Relaxed surfaces of Sr5Pt2Sb4CuAgCl2 (P2/m)

Miller indices refer to the conventional cell with roughly a = 7.9 Å, b = 4.6 Å, c = 22.7 Å, beta = 96.7°. A slab's termination, or an adsorbate's site, needn't be the most stable one. Unless it was free, the lattice is the bulk crystal's, which may come from another functional.

A (001) slab (2 Ag, 4 Cl, 2 Cu, 4 Pt, 8 Sb and 10 Sr atoms), relaxed in r2SCAN+rVV10:
30
Lattice="4.5417 0 0 0 7.9019 0 0 0 35.9198" pbc="T T F"
Cl 0 2.595 7.602
Cl 2.271 6.601 7.65
Sr 2.271 3.938 8.887
Sr 0 0.002 8.979
Sb 2.271 1.415 11.178
Sb 0 5.148 11.16
Cu 0 2.609 11.254
Ag 2.271 6.604 11.289
Sr 0 0.017 13.505
Sr 2.271 3.939 13.525
Pt 2.271 1.31 15.735
Sb 0 2.631 15.689
Pt 0 5.263 15.738
Sb 2.271 6.584 15.654
Sr 0 0 17.96
Sr 2.271 3.951 17.96
Pt 0 2.639 20.182
Sb 0 5.27 20.231
Pt 2.271 6.592 20.185
Sb 2.271 1.318 20.266
Sr 2.271 3.963 22.395
Sr 0 7.885 22.414
Ag 2.271 1.298 24.63
Cu 0 5.293 24.666
Sb 2.271 6.487 24.742
Sb 0 2.754 24.76
Sr 0 7.9 26.941
Sr 2.271 3.964 27.033
Cl 2.271 1.301 28.269
Cl 0 5.307 28.318

A (21-1) slab (8 Ag, 16 Cl, 8 Cu, 16 Pt, 32 Sb and 40 Sr atoms), relaxed in r2SCAN+rVV10 with the first 49 atoms held:
120
Lattice="12.0395 0 0 -5.148 22.6218 0 0 0 28.741" pbc="T T F"
Sb 4.314 20.327 11.992
Cu 6.901 6.744 12.107
Ag 4.327 15.98 12.2
Sb 6.884 2.325 12.284
Cl 4.319 12.415 12.348
Sr 4.312 9.131 12.486
Pt 1.732 20.446 12.479
Sb 1.66 15.862 12.599
Sr 4.314 4.51 12.694
Sr 4.306 0.066 12.882
Sr -0.85 18.244 13.069
Sb 1.805 6.892 13.164
Pt 1.733 2.308 13.284
Sr -0.847 13.623 13.277
Cl -0.854 10.339 13.415
Sb -3.419 20.429 13.479
Ag -0.862 6.774 13.563
Cu -3.436 16.009 13.656
Sb 11.19 2.426 13.771
Cl 8.603 12.459 13.812
Sr 8.611 9.115 13.97
Pt 6.036 20.514 13.965
Sr 8.6 4.593 14.158
Sb 6.107 15.95 14.249
Sr 8.613 0.132 14.37
Sb 5.971 6.936 14.492
Sr 3.477 18.293 14.583
Pt 6.041 2.372 14.776
Sr 3.467 13.771 14.771
Cl 3.475 10.427 14.929
Sb 0.888 20.459 14.97
Cu 3.474 6.876 15.085
Ag 0.9 16.112 15.178
Sb 3.457 2.457 15.262
Cl 0.892 12.547 15.326
Sr 0.886 9.263 15.464
Pt -1.695 20.578 15.457
Sb -1.767 15.994 15.577
Sr 0.888 4.642 15.672
Sr 0.88 0.198 15.859
Sr 7.763 18.376 16.047
Sb 10.418 7.024 16.142
Pt 10.346 2.44 16.262
Sr 7.765 13.755 16.255
Cl 7.759 10.471 16.393
Ag 7.751 6.906 16.541
Sb 5.194 20.561 16.457
Cu 5.177 16.141 16.634
Sb 7.763 2.558 16.749
Sb 0.542 15.612 8.218
Cu 3.013 15.636 8.233
Ag 6.219 17.895 8.617
Cl -1.574 10.123 8.716
Sb -4.321 20.208 8.755
Sr 3.097 0.001 8.861
Sr -1.748 13.275 8.949
Sr -1.809 17.896 8.926
Sb 10.108 2.052 9.132
Cl 7.642 12.177 9.149
Pt 0.609 2.047 9.261
Sb 5.136 15.626 9.52
Sr 7.832 9.183 9.594
Pt 5.302 20.309 9.692
Sr 7.685 4.377 9.87
Sb 5.505 6.81 9.964
Sr 2.567 18.049 10.112
Sr 2.602 22.494 10.128
Cl 2.651 10.254 10.266
Sr 2.545 13.435 10.284
Sb -0.031 20.32 10.465
Pt 5.004 1.975 10.58
Ag 2.961 6.613 10.733
Cu -0.03 15.782 10.701
Sb 2.532 2.597 10.794
Cl -0.012 12.229 10.902
Pt -2.675 20.31 10.86
Sr 0.071 9.142 10.95
Sr -0.177 4.444 11.175
Sb -2.576 15.727 11.256
Sb 9.441 6.856 11.433
Sr 6.837 22.608 11.418
Pt 9.469 2.267 11.674
Sr 6.896 13.575 11.654
Sr 6.924 18.138 11.658
Cl 6.91 10.363 11.983
Cl 5.167 12.519 16.756
Pt 2.615 20.636 17.045
Sr 5.123 4.761 17.063
Sr 5.18 9.31 17.088
Sb 2.634 16.031 17.305
Sr 5.211 0.24 17.381
Sb 2.614 7.165 17.489
Sr 0.143 18.444 17.528
Pt 2.697 2.589 17.835
Cl 0.048 10.652 17.841
Sr -0.023 13.741 17.797
Sb -2.482 20.639 17.947
Cu 0.074 7.098 18.035
Ag -2.926 16.201 18.008
Sb 0.088 2.546 18.226
Pt 7.03 20.708 18.155
Sr 9.531 9.444 18.459
Cl -2.608 12.632 18.469
Sr 9.527 0.357 18.629
Sr 9.536 4.832 18.621
Sb 6.576 16.045 18.776
Sr 4.423 18.479 18.87
Pt 6.765 2.456 19.04
Sr 4.243 13.693 19.147
Sb 6.938 7.219 19.217
Pt -0.522 20.588 19.52
Cl 4.439 10.699 19.592
Sb 1.972 20.762 19.574
Sr 1.834 4.939 19.797
Sr 1.786 9.605 19.794
Sb 4.328 2.605 19.875
Cl 1.614 12.75 20.026
Ag 5.907 4.896 20.08
Cu 9.056 7.229 20.51
Sb -0.511 7.262 20.511

A (31-1) slab (10 Ag, 20 Cl, 10 Cu, 20 Pt, 40 Sb and 50 Sr atoms), relaxed in r2SCAN+rVV10 with the first 30 atoms held:
150
Lattice="15.7508 0 0 -5.2446 22.5996 0 0 0 24.7094" pbc="T T F"
Sr 11.812 4.467 12.336
Ag -1.314 6.672 12.334
Sb 9.147 6.793 12.267
Sr 11.82 8.992 12.348
Cl -1.308 10.24 12.344
Cl 11.814 12.341 12.336
Sb 1.269 15.794 12.257
Cu 11.815 15.894 12.336
Sr -1.304 18.153 12.346
Pt 9.198 20.381 12.347
Sr 3.947 0.001 12.355
Sr 11.822 0.001 12.355
Pt 1.324 2.223 12.359
Pt 9.202 2.221 12.362
Sb 6.572 2.285 12.354
Sb 14.447 2.32 12.353
Sr 3.953 4.449 12.363
Cu 6.584 6.707 12.374
Sr 3.951 9.074 12.358
Cl 6.585 10.261 12.373
Cl 3.956 12.361 12.366
Sr -1.303 13.527 12.351
Sr 6.579 13.609 12.361
Sb 9.252 15.809 12.443
Ag 3.962 15.93 12.375
Sr 6.587 18.134 12.373
Sb -3.923 20.317 12.356
Sb 3.953 20.282 12.357
Pt 1.324 20.379 12.35
Sb 1.38 6.807 12.452
Sb 1.473 6.869 7.54
Cl 6.664 10.286 7.545
Cl -1.176 10.357 7.528
Cl 3.801 12.234 7.527
Cl 11.708 12.31 7.545
Sb 8.88 15.692 7.457
Sb 14.487 2.278 7.581
Sb 6.601 2.358 7.58
Sb -3.965 20.269 7.584
Sb 3.912 20.307 7.579
Sb 9.588 6.893 7.652
Sb 1.031 15.728 7.71
Sr 11.896 9.298 7.83
Sr 6.492 13.317 7.815
Sr 11.732 4.405 7.914
Sr 3.831 4.459 7.937
Sr 3.975 9.205 7.855
Sr -1.363 13.378 7.87
Sr 6.671 18.166 7.892
Sr 3.941 0.015 7.997
Ag 6.948 6.67 7.953
Ag 11.484 15.924 7.98
Sr -1.218 18.158 7.961
Sr 6.579 22.586 8.004
Cu 3.471 15.86 8.137
Pt 1.245 2.18 8.223
Pt 9.11 2.184 8.223
Cu -0.93 6.73 8.156
Pt 1.401 20.418 8.217
Pt 9.277 20.415 8.227
Pt 5.43 2.271 9.903
Pt 13.307 2.26 9.899
Sr 0.014 9.093 9.949
Sb 5.224 15.751 9.917
Pt -2.787 20.338 9.904
Pt 5.086 20.333 9.901
Sr 0.084 4.469 10.023
Sr 7.985 4.466 10.037
Ag 2.556 6.777 10.027
Cu 10.441 6.771 10.044
Sb 13.057 6.838 9.953
Sr 7.924 9.103 9.955
Sr 2.592 13.481 9.953
Sr 10.486 13.517 9.957
Cu 0.021 15.823 10.048
Ag 7.998 15.835 10.024
Sr 2.527 18.13 10.013
Sr 0.006 -0.001 10.063
Sr 7.881 0.001 10.056
Sb 5.304 6.835 10.098
Cl 2.658 10.315 10.101
Cl 10.554 10.335 10.1
Cl -0.037 12.252 10.096
Cl 7.839 12.294 10.096
Sb -2.573 15.773 10.111
Sr 10.441 18.138 10.062
Sb 10.686 2.248 10.222
Sb 2.811 2.274 10.225
Sb 7.702 20.311 10.222
Sb -0.168 20.363 10.218
Sb 2.816 2.239 14.492
Sb 10.697 2.291 14.487
Sb -0.162 20.328 14.485
Sb 7.713 20.354 14.488
Sr 7.887 0.003 14.647
Sr 7.959 4.463 14.647
Sb 5.222 6.829 14.598
Cl 2.685 10.349 14.614
Cl 10.56 10.308 14.613
Cl -0.009 12.287 14.608
Cl 7.845 12.267 14.609
Sb -2.655 15.766 14.611
Sr 0.012 0.001 14.654
Sr 0.121 4.471 14.696
Cu 2.628 6.778 14.661
Ag 10.401 6.766 14.685
Ag 0.093 15.825 14.683
Cu 7.958 15.831 14.665
Sr 2.564 18.132 14.686
Sr 10.414 18.135 14.672
Pt 5.436 2.264 14.805
Pt 13.314 2.269 14.809
Sb 13.175 6.85 14.792
Sr 0.057 9.121 14.756
Sr 7.913 9.085 14.752
Sr 2.634 13.508 14.761
Sr 10.475 13.499 14.755
Sb 5.343 15.763 14.756
Pt -2.781 20.33 14.807
Pt 5.092 20.341 14.81
Pt 1.247 2.183 16.492
Pt 9.122 2.186 16.482
Pt 1.403 20.422 16.487
Pt 9.289 20.418 16.487
Cu -0.822 6.742 16.572
Cu 3.579 15.871 16.553
Sr 11.82 0.016 16.706
Sr 3.866 4.444 16.749
Ag 6.916 6.677 16.73
Sr -1.292 22.586 16.713
Sr 11.728 4.436 16.817
Sr 4.012 9.223 16.84
Ag 11.451 15.931 16.757
Sr -1.182 18.143 16.773
Sr 6.668 18.197 16.796
Sr 11.908 9.284 16.894
Sr 6.503 13.303 16.879
Sr -1.327 13.396 16.854
Sb 1.618 6.874 17
Sb 6.614 2.333 17.125
Sb 14.488 2.295 17.13
Sb 8.812 15.709 17.057
Sb -3.952 20.243 17.129
Sb 3.912 20.323 17.129
Cl 6.691 10.292 17.165
Cl -1.153 10.367 17.182
Cl 3.824 12.244 17.182
Cl 11.735 12.315 17.164
Sb 1.175 15.732 17.169
Sb 9.519 6.91 17.252

A (11-1) slab (6 Ag, 12 Cl, 6 Cu, 12 Pt, 24 Sb and 30 Sr atoms), relaxed in r2SCAN+rVV10 with the first 50 atoms held:
90
Lattice="9.1141 0 0 -4.5372 22.7522 0 0 0 29.9932" pbc="T T F"
Pt 0.026 2.814 12.135
Pt 4.586 2.813 12.137
Sr -2.251 14.194 12.13
Sr 2.316 14.277 12.126
Cl 6.854 10.929 12.505
Cl 2.327 10.951 12.52
Sb 0.041 21.056 12.658
Sb 4.597 21.091 12.653
Cu 2.326 7.421 12.93
Ag 6.843 7.384 12.911
Ag 0.058 16.734 13.17
Cu 4.575 16.697 13.152
Sb 2.304 3.027 13.429
Sb 6.86 3.062 13.424
Cl 0.047 13.189 13.577
Cl 4.574 13.167 13.562
Pt -2.238 21.304 13.947
Pt 2.316 21.305 13.945
Sr 4.585 9.842 13.956
Sr 0.038 9.924 13.952
Sb -2.334 16.744 14.422
Sr 0.041 5.329 14.488
Sr 4.571 5.346 14.471
Sb 2.409 16.77 14.527
Sr 0.031 0.911 14.997
Sr 4.588 0.911 14.997
Sb 2.229 7.803 15.466
Sr 0.067 19.227 15.523
Sr 4.597 19.244 15.505
Sb 6.972 7.83 15.571
Pt 2.322 3.268 16.048
Pt 6.877 3.269 16.046
Sr 4.6 14.65 16.041
Sr 0.053 14.732 16.038
Cl 0.064 11.407 16.431
Cl 4.591 11.384 16.416
Sb -2.222 21.511 16.569
Sb 2.334 21.546 16.564
Ag 4.58 7.839 16.823
Cu 0.063 7.877 16.841
Ag -2.205 17.19 17.082
Cu 2.312 17.152 17.063
Sb 0.041 3.482 17.34
Sb 4.597 3.517 17.335
Cl -2.216 13.644 17.488
Cl 2.311 13.622 17.474
Sr 2.322 10.297 17.867
Sr 6.889 10.379 17.863
Pt 0.052 21.761 17.856
Pt 4.612 21.759 17.858
Sr 4.752 18.461 8.281
Sb -2.075 20.832 8.768
Sb 2.423 20.815 8.818
Cl 4.642 10.709 9.137
Ag -0.632 18.464 9.142
Cl -0.023 10.753 9.191
Cu -2.223 16.403 9.843
Sr 6.87 9.259 10.128
Sr 2.308 9.424 10.114
Pt 4.739 20.905 10.054
Pt 0.184 21.02 10.071
Sb 0.175 16.168 10.405
Sb 4.534 16.238 10.616
Sr 2.285 4.919 10.841
Sr 2.328 0.424 11.272
Sr 6.871 0.486 11.253
Sb 0.146 7.274 11.572
Sb 4.47 7.254 11.556
Sr 2.28 18.729 11.578
Sr -2.302 18.797 11.781
Sr 6.94 5.777 18.212
Sr 2.358 5.844 18.415
Sb 0.168 17.319 18.437
Sb 4.493 17.3 18.421
Sr 2.305 1.336 18.74
Sr 6.847 1.397 18.721
Sr 2.353 19.655 19.152
Sb 0.104 8.335 19.377
Sb 4.463 8.406 19.588
Pt 4.454 3.553 19.922
Pt -0.101 3.669 19.939
Sr 2.33 15.15 19.879
Sr -2.232 15.314 19.865
Cu 6.861 8.17 20.15
Cl 4.661 13.82 20.802
Ag 5.27 6.109 20.851
Cl -0.004 13.865 20.856
Sb 6.713 3.741 21.226
Sb 2.215 3.758 21.175
Sr -0.114 6.112 21.712

A (010) slab (6 Ag, 12 Cl, 6 Cu, 12 Pt, 24 Sb and 30 Sr atoms), relaxed in r2SCAN+rVV10 with the first 30 atoms held:
90
Lattice="7.9019 0 0 -2.6228 22.5996 0 0 0 26.7544" pbc="T T F"
Sr 3.951 0 12.242
Pt 6.594 2.22 12.242
Sb 1.316 2.319 12.242
Sr 3.963 4.448 12.242
Ag 1.297 6.671 12.242
Sb 6.486 6.792 12.242
Sr 3.96 9.073 12.242
Cl 1.309 10.239 12.242
Cl 3.97 12.36 12.242
Sr 1.319 13.526 12.242
Sb -1.207 15.808 12.242
Ag 3.982 15.929 12.242
Sr 1.316 18.152 12.242
Sb 3.963 20.281 12.242
Pt -1.315 20.38 12.242
Sr 0 0 14.513
Pt 2.64 2.222 14.513
Sb 5.268 2.284 14.513
Sr -0.019 4.466 14.513
Cu 5.293 6.706 14.513
Sb 2.75 6.806 14.513
Sr -0.003 8.991 14.513
Cl 5.294 10.26 14.513
Cl -0.015 12.34 14.513
Sr 5.282 13.608 14.513
Sb 2.529 15.793 14.513
Cu -0.014 15.893 14.513
Sr 5.298 18.133 14.513
Sb 0.011 20.316 14.513
Pt 2.639 20.378 14.513
Cl 1.202 10.302 7.417
Cl 4.077 12.298 7.417
Sb 1.261 2.333 7.463
Sb 4.018 20.267 7.463
Sb 6.231 6.868 7.613
Sb -0.952 15.732 7.613
Sr 3.901 9.27 7.738
Sr 1.379 13.329 7.738
Sr 4.042 4.403 7.832
Ag 0.992 6.651 7.806
Ag 4.288 15.948 7.806
Sr 1.237 18.197 7.832
Sr 3.951 0 7.893
Pt 6.666 2.196 8.125
Pt -1.387 20.404 8.125
Pt 2.471 2.256 9.772
Sr -0.033 9.062 9.82
Sr 5.313 13.538 9.82
Pt 2.808 20.343 9.772
Sr 0 0 9.944
Sr -0.113 4.475 9.92
Sb 2.732 6.843 9.866
Sb 2.547 15.756 9.866
Sr 5.392 18.124 9.92
Cu 5.313 6.764 9.981
Cl 5.246 10.347 9.981
Cl 0.033 12.253 9.981
Cu -0.034 15.836 9.981
Sb 5.094 2.235 10.122
Sb 0.185 20.364 10.122
Sb 1.14 2.264 16.631
Sb 4.139 20.336 16.631
Sr 3.951 0 16.803
Sr 3.874 4.448 16.831
Ag 1.362 6.762 16.85
Sb 6.49 6.828 16.833
Cl 1.274 10.306 16.766
Cl 4.005 12.294 16.766
Sb -1.21 15.772 16.833
Ag 3.917 15.837 16.85
Sr 1.405 18.151 16.831
Sr 3.934 9.137 16.923
Sr 1.345 13.462 16.923
Pt 6.421 2.253 16.989
Pt -1.142 20.347 16.989
Pt 2.709 2.191 18.633
Pt 2.571 20.409 18.633
Cu 4.804 6.739 18.699
Cu 0.475 15.86 18.699
Sr 0 0 18.854
Sr 0.091 4.432 18.933
Sr 5.188 18.168 18.933
Sr -0.067 9.223 19.023
Sr 5.346 13.376 19.023
Sb 5.208 2.281 19.293
Cl 5.162 10.343 19.327
Cl 0.117 12.257 19.327
Sb 0.071 20.318 19.293
Sb 2.422 6.876 19.352
Sb 2.857 15.724 19.352

A (210) slab (8 Ag, 16 Cl, 8 Cu, 16 Pt, 32 Sb and 40 Sr atoms), relaxed in r2SCAN+rVV10 with the first 50 atoms held:
120
Lattice="12.0395 0 0 -1.7214 22.686 0 0 0 28.5783" pbc="T T F"
Cl 7.745 12.442 11.871
Sr 10.331 18.235 11.888
Sb 2.577 2.353 11.97
Sb 5.232 6.859 11.955
Ag 7.754 15.996 12.192
Sr 0 0 12.263
Ag 2.564 6.69 12.335
Sr -0.013 4.451 12.638
Sb 5.086 15.827 12.572
Sb 7.741 20.333 12.557
Cl 2.573 10.244 12.656
Sr 2.579 13.518 12.95
Pt 9.468 2.168 12.959
Sr -0.002 8.957 13.045
Pt 5.159 20.387 13.055
Sb 9.397 6.729 13.277
Cl -0.01 12.294 13.328
Sr 2.577 18.126 13.351
Sb 6.884 2.188 13.452
Cu -0.009 15.834 13.639
Sr 2.585 22.556 13.748
Cu 6.901 6.592 13.857
Sb 0.007 20.238 14.044
Sr 4.314 4.3 14.145
Cl 6.901 10.132 14.168
Sb 9.534 15.697 14.219
Pt 1.733 2.039 14.441
Sr 4.312 8.908 14.546
Sr 6.893 13.469 14.451
Pt 9.463 20.258 14.537
Cl 4.319 12.182 14.84
Sb 11.19 2.093 14.939
Sb 1.805 6.599 14.924
Sr 6.904 17.975 14.858
Ag 4.327 15.736 15.161
Sr 6.891 22.426 15.233
Ag 11.177 6.43 15.304
Sb 1.66 15.567 15.542
Sb 4.314 20.073 15.526
Sr 8.6 4.191 15.608
Cl 11.186 9.984 15.625
Pt 6.041 1.908 15.928
Sr -0.847 13.258 15.919
Sr 8.611 8.697 16.015
Pt 1.732 20.127 16.024
Sb 5.971 6.469 16.246
Cl 8.603 12.034 16.298
Sr -0.85 17.866 16.321
Sb 3.457 1.928 16.422
Cu 8.604 15.574 16.609
Cl 1.863 10.655 7.934
Sb 3.973 16.153 8.191
Cu 6.445 16.183 8.201
Sr 1.675 13.736 8.599
Sr 11.296 9.519 8.681
Cl 11.076 12.604 8.651
Sb 8.955 7.124 8.793
Ag 9.615 18.399 8.867
Sr 1.622 18.309 9.195
Sb -0.876 20.643 9.315
Ag 6.419 6.984 9.539
Cl 6.049 10.6 9.468
Sb 8.567 16.012 9.481
Sr 3.218 0.212 9.676
Sr 3.29 4.747 9.919
Sr 3.455 9.392 10.04
Sr 5.96 13.75 9.954
Sb 0.855 7.028 10.237
Pt 0.715 2.364 10.28
Pt 8.752 20.669 10.287
Sb 10.192 2.351 10.418
Cl 3.407 12.451 10.411
Sr 6.004 18.317 10.392
Cu 3.399 15.994 10.676
Cu 10.352 6.883 10.88
Sr 7.771 0.073 10.984
Sb 3.421 20.506 11.04
Sr 7.844 4.601 11.159
Cl 10.383 10.472 11.198
Sb 0.852 15.868 11.224
Sr 10.334 13.69 11.314
Sr 7.771 9.278 11.445
Pt 0.761 20.442 11.43
Pt 5.131 2.307 11.53
Sr -0.851 22.288 16.711
Cu 3.461 6.389 16.847
Sb 8.518 20.075 16.924
Cl 3.512 9.989 17.081
Sr 0.967 4.053 17.158
Sb 6.045 15.405 17.274
Pt 10.435 1.753 17.467
Sr 3.417 13.051 17.454
Sr 0.948 8.733 17.554
Pt 5.983 19.948 17.631
Sr 3.509 17.726 17.771
Sr 3.604 22.205 17.802
Sb 7.799 1.994 17.868
Sb 10.462 6.439 18.032
Cl 0.831 11.852 17.968
Ag 0.483 15.457 17.977
Ag 7.813 6.08 18.149
Sb 0.97 19.853 18.553
Pt 10.423 19.866 18.597
Sr 4.926 3.735 18.734
Cl 7.884 9.79 18.734
Sb 9.983 15.26 18.742
Pt 2.559 1.421 18.837
Sr 7.665 12.855 18.806
Sr 5.244 8.692 18.883
Sr 7.802 17.676 19.103
Sb 2.929 6.387 19.343
Cu 0.483 6.175 19.379
Sb 0.077 1.627 19.541
Cl 5.053 11.771 19.548
Sr 7.722 22.088 19.451
Sr 9.757 3.774 19.803
Pt 6.47 1.343 19.981
Sb 5.142 19.773 20.093
Pt 2.751 20.729 20.185
Sb 4.102 0.546 20.717

A (110) slab (6 Ag, 12 Cl, 6 Cu, 12 Pt, 24 Sb and 30 Sr atoms), relaxed in r2SCAN+rVV10 with the first 56 atoms held:
90
Lattice="9.1141 0 0 -2.2739 22.6373 0 0 0 31.621" pbc="T T F"
Sr 2.304 4.213 12.142
Sr 6.848 8.749 12.397
Sr 2.302 8.831 12.408
Cl 2.31 12.112 12.602
Cl 6.838 12.092 12.584
Cu 6.839 15.64 12.79
Ag 2.321 15.674 12.815
Sb 2.304 20.019 13.056
Sb 6.861 20.054 13.058
Pt 0.026 1.915 13.321
Pt 4.586 1.913 13.323
Sb 4.492 6.48 13.533
Sb 0.121 6.489 13.641
Sb -0.071 15.467 14.049
Sb 4.672 15.475 14.157
Pt 0.025 20.041 14.369
Pt 4.579 20.042 14.367
Sb 2.304 1.901 14.632
Sb 6.86 1.936 14.633
Cu 2.326 6.315 14.9
Ag 6.843 6.281 14.875
Cl 6.854 9.844 15.088
Cl 2.327 9.863 15.106
Sr 6.863 13.125 15.282
Sr 2.316 13.206 15.293
Sr 6.86 17.743 15.548
Sr 2.33 17.723 15.562
Sr 2.314 22.183 15.81
Sr 6.871 22.183 15.81
Sr 0.041 3.985 16.073
Sr 4.571 4.005 16.059
Sr 4.585 8.522 16.328
Sr 0.038 8.603 16.339
Cl 0.047 11.884 16.533
Cl 4.574 11.865 16.515
Ag 0.058 15.447 16.746
Cu 4.575 15.413 16.721
Sb 0.041 19.792 16.988
Sb 4.597 19.827 16.989
Pt 2.322 1.686 17.254
Pt 6.877 1.687 17.252
Sb 2.229 6.253 17.464
Sb 6.972 6.261 17.572
Sb 6.78 15.239 17.98
Sb 2.409 15.248 18.088
Pt 2.316 19.815 18.298
Pt 6.876 19.813 18.3
Sb 0.041 1.673 18.563
Sb 4.597 1.709 18.565
Cu 0.063 6.088 18.831
Ag 4.58 6.054 18.806
Cl 0.064 9.636 19.037
Cl 4.591 9.616 19.019
Sr 4.6 12.897 19.213
Sr 0.053 12.979 19.224
Sr 4.597 17.515 19.479
Sr 7.029 18.21 8.307
Ag 1.641 18.052 9.159
Sb 4.7 20.441 9.233
Sb 0.204 20.458 9.186
Cu 0.047 15.903 9.494
Sb 2.446 15.562 9.993
Sb 6.796 15.602 10.21
Pt 7.016 20.31 10.467
Pt 2.462 20.413 10.502
Cl 0.003 9.999 10.992
Cl 4.591 9.997 10.969
Sr 0.011 13.322 11.342
Sr 4.594 13.345 11.314
Sr 4.544 17.905 11.59
Sr -0.04 17.944 11.807
Sr 4.596 22.412 12.049
Sr 0.057 22.342 12.062
Sr 0.031 21.953 19.571
Sr 4.57 22.023 19.559
Sr 6.941 3.784 19.813
Sr 2.357 3.823 20.031
Sr 2.307 8.383 20.307
Sr 6.89 8.406 20.279
Cl 6.899 11.729 20.629
Cl 2.31 11.731 20.652
Pt 4.44 1.314 21.119
Pt -0.114 1.418 21.154
Sb 0.106 6.126 21.411
Sb 4.455 6.166 21.628
Cu 6.855 5.825 22.127
Sb 2.201 1.287 22.388
Sb 6.697 1.27 22.435
Ag 5.26 3.675 22.462
Sr -0.128 3.518 23.314

A (100) slab (4 Ag, 8 Cl, 4 Cu, 8 Pt, 16 Sb and 20 Sr atoms), relaxed in r2SCAN+rVV10 with the first 41 atoms held:
60
Lattice="4.5417 0 0 0 22.7513 0 0 0 34.8335" pbc="T T F"
Cl 0 12.259 12.085
Pt 2.271 20.395 12.449
Sr 0 8.932 12.459
Sb 2.271 15.841 12.869
Sr 0 4.439 12.996
Sr 0 0 13.492
Sr 0 18.313 13.988
Sb 2.271 6.91 14.115
Pt 2.271 2.356 14.535
Sr 0 13.819 14.526
Cl 0 10.492 14.9
Sb 2.271 20.6 15.067
Cu 0 6.962 15.31
Ag 2.271 16.274 15.549
Sb 0 2.572 15.845
Cl 2.271 12.731 15.973
Sr 2.271 9.467 16.362
Pt 0 20.849 16.371
Sr 2.271 4.872 16.892
Sb 0 16.307 17.009
Sr 2.271 0.455 17.417
Sb 0 7.355 17.825
Sr 2.271 18.79 17.941
Pt 0 2.813 18.463
Sr 2.271 14.195 18.472
Cl 2.271 10.931 18.86
Sb 0 21.09 18.988
Ag 2.271 7.388 19.284
Cu 0 16.7 19.523
Sb 2.271 3.062 19.767
Cl 0 13.17 19.934
Sr 0 9.843 20.308
Pt 2.271 21.306 20.299
Sb 2.271 16.752 20.718
Sr 0 5.35 20.846
Sr 0 0.911 21.341
Sr 0 19.223 21.837
Sb 2.271 7.821 21.964
Pt 2.271 3.267 22.384
Sr 0 14.73 22.375
Cl 0 11.403 22.749
Ag 2.271 15.387 7.883
Sb 0 15.427 9.146
Sr 2.271 17.927 10.255
Sr 2.271 13.245 10.618
Cl 2.271 9.907 10.877
Pt 0 2.295 10.958
Sb 0 20.271 11.174
Cu 0 15.781 11.65
Sb 2.271 1.965 11.968
Sb 2.271 21.29 22.928
Cu 0 7.931 23.189
Sb 0 3.562 23.752
Pt 0 21.968 23.862
Cl 2.271 13.759 23.977
Sr 2.271 10.455 24.217
Sr 2.271 5.881 24.615
Sr 2.271 1.274 24.715
Sb 0 8.313 25.71
Ag 2.271 8.379 26.969

A (112) slab (6 Ag, 12 Cl, 6 Cu, 12 Pt, 24 Sb and 30 Sr atoms), relaxed in r2SCAN+rVV10 with the first 34 atoms held:
90
Lattice="9.1141 0 0 2.2526 24.3938 0 0 0 26.3451" pbc="T T F"
Pt 4.518 22.833 11.348
Pt 9.078 22.831 11.349
Sr 2.247 5.624 11.428
Sr 6.831 5.6 11.436
Sr 2.269 20.252 11.732
Sr 6.799 20.276 11.724
Pt 4.552 3.045 11.811
Pt 9.112 3.043 11.812
Cu 4.514 17.691 12.084
Ag 9.111 17.716 12.118
Cl 4.53 11.464 12.391
Cl 9.117 11.477 12.414
Sb 6.83 2.61 13.048
Sb 2.273 2.642 13.06
Sr 2.261 9.813 13.139
Sr 6.828 9.887 13.176
Sb 6.719 17.122 13.22
Sb 2.348 17.095 13.325
Sr 0 0 13.404
Sr 4.557 0 13.404
Sb 9.019 7.299 13.483
Sb 4.648 7.272 13.588
Sr 4.539 14.507 13.633
Sr 9.106 14.581 13.669
Sb 9.094 21.751 13.748
Sb 4.536 21.784 13.761
Cl 2.25 12.917 14.394
Cl 6.837 12.93 14.417
Ag 2.256 6.678 14.69
Cu 6.852 6.702 14.724
Pt 6.815 21.349 14.997
Pt 2.254 21.351 14.996
Sr 4.568 4.118 15.084
Sr 9.097 4.141 15.076
Pt 6.792 23.775 7.81
Sr 9.094 6.926 8.239
Sr 4.546 6.964 8.234
Sr 4.675 21.684 8.34
Sr 8.929 21.686 8.33
Cl 2.26 13.129 8.443
Cl 6.812 13.143 8.478
Ag 2.28 19.306 8.531
Pt 2.256 4.703 8.615
Pt 6.832 4.695 8.608
Cu 6.78 19.046 8.811
Sb 4.543 3.825 9.298
Sb 9.102 3.755 9.276
Sb 9.054 18.445 9.374
Sr 4.529 11.557 9.499
Sr 9.106 11.589 9.528
Sb 4.554 18.474 9.593
Sb 2.174 8.934 9.736
Sb 6.907 8.967 9.694
Sr 2.295 1.389 9.889
Sr 6.797 1.39 9.876
Sr 6.802 15.904 9.957
Sr 2.26 15.99 9.969
Sb 2.241 23.192 9.981
Sb 6.804 23.263 10.283
Cl 4.503 14.351 10.718
Cl 9.117 14.385 10.75
Cu 9.074 8.335 11.093
Ag 4.562 8.357 11.088
Sr 9.094 18.659 15.445
Pt 2.222 1.586 15.482
Pt 6.858 1.593 15.486
Sr 4.513 18.706 15.564
Cu 2.275 16.063 15.703
Ag 6.814 16.096 15.8
Cl 2.252 9.996 16.027
Cl 6.839 10.026 16.057
Sb 4.536 1.163 16.605
Sr 9.094 23.09 16.816
Sb 9.102 1.425 16.87
Sr 4.55 8.432 16.904
Sr 9.1 8.404 16.948
Sb 4.42 15.486 16.942
Sb 9.224 15.538 16.948
Sr 4.494 23.025 16.89
Sb 6.895 5.858 17.161
Sb 2.187 5.848 17.334
Sr 2.262 12.864 17.294
Sr 6.818 12.922 17.325
Sb 2.154 20.481 17.418
Sb 6.85 20.484 17.415
Cu 4.561 5.433 17.884
Ag 9.096 4.182 18.006
Cl 4.551 11.286 18.288
Cl 9.089 11.304 18.308
Pt 4.505 20.312 18.287
